Relaxed crystal structures

GdTeBr (Pmmn), relaxed in r2SCAN+D3:
{"group": "Pmmn", "origin": 2, "cell": {"a": 4.275, "b": 6.12, "c": 8.148}, "sites": [["Gd", "2a", 0.25, 0.25, 0.1527], ["Te", "2b", 0.25, 0.75, 0.1246], ["Br", "2b", 0.25, 0.75, 0.6175]]}

ZrNBr (Pmmn), relaxed in r2SCAN+D3:
{"group": "Pmmn", "origin": 2, "cell": {"a": 3.61, "b": 4.102, "c": 8.716}, "sites": [["Zr", "2a", 0.25, 0.25, 0.1015], ["N", "2b", 0.25, 0.75, 0.0318], ["Br", "2b", 0.25, 0.75, 0.6593]]}

ZrNI (Pmmn), relaxed in r2SCAN+D3:
{"group": "Pmmn", "origin": 2, "cell": {"a": 3.744, "b": 4.1, "c": 9.5}, "sites": [["Zr", "2a", 0.25, 0.25, 0.09], ["N", "2b", 0.25, 0.75, 0.0244], ["I", "2b", 0.25, 0.75, 0.6677]]}

NbNBr (Pmmn), relaxed in r2SCAN+D3:
{"group": "Pmmn", "origin": 2, "cell": {"a": 3.432, "b": 4.249, "c": 7.927}, "sites": [["Nb", "2a", 0.25, 0.25, 0.0708], ["N", "2b", 0.25, 0.75, 0.0722], ["Br", "2b", 0.25, 0.75, 0.6669]]}

NbNS (Pmmn), relaxed in r2SCAN+D3:
{"group": "Pmmn", "origin": 2, "cell": {"a": 3.305, "b": 3.918, "c": 7.962}, "sites": [["Nb", "2a", 0.25, 0.25, 0.1249], ["N", "2b", 0.25, 0.75, 0.0488], ["S", "2b", 0.25, 0.75, 0.6566]]}

V2N (Pmmn), relaxed in r2SCAN+D3:
{"group": "Pmmn", "origin": 2, "cell": {"a": 2.8, "b": 4.03, "c": 5.494}, "sites": [["N", "2a", 0.25, 0.25, 0.1299], ["V", "2b", 0.25, 0.75, 0.1269], ["V", "2b", 0.25, 0.75, 0.6194]]}

NbNI (Pmmn), relaxed in r2SCAN+D3:
{"group": "Pmmn", "origin": 2, "cell": {"a": 3.574, "b": 4.235, "c": 8.718}, "sites": [["Nb", "2a", 0.25, 0.25, 0.0607], ["N", "2b", 0.25, 0.75, 0.0617], ["I", "2b", 0.25, 0.75, 0.6771]]}

NbON (Pmmn), relaxed in r2SCAN+D3:
{"group": "Pmmn", "origin": 2, "cell": {"a": 3.181, "b": 3.841, "c": 5.834}, "sites": [["Nb", "2a", 0.25, 0.25, 0.1883], ["N", "2b", 0.25, 0.75, 0.0827], ["O", "2b", 0.25, 0.75, 0.6241]]}

OsOBr (Pmmn), relaxed in r2SCAN+D3:
{"group": "Pmmn", "origin": 2, "cell": {"a": 3.54, "b": 3.996, "c": 7.6}, "sites": [["Os", "2a", 0.25, 0.25, 0.1121], ["O", "2b", 0.25, 0.75, 0.0644], ["Br", "2b", 0.25, 0.75, 0.6714]]}
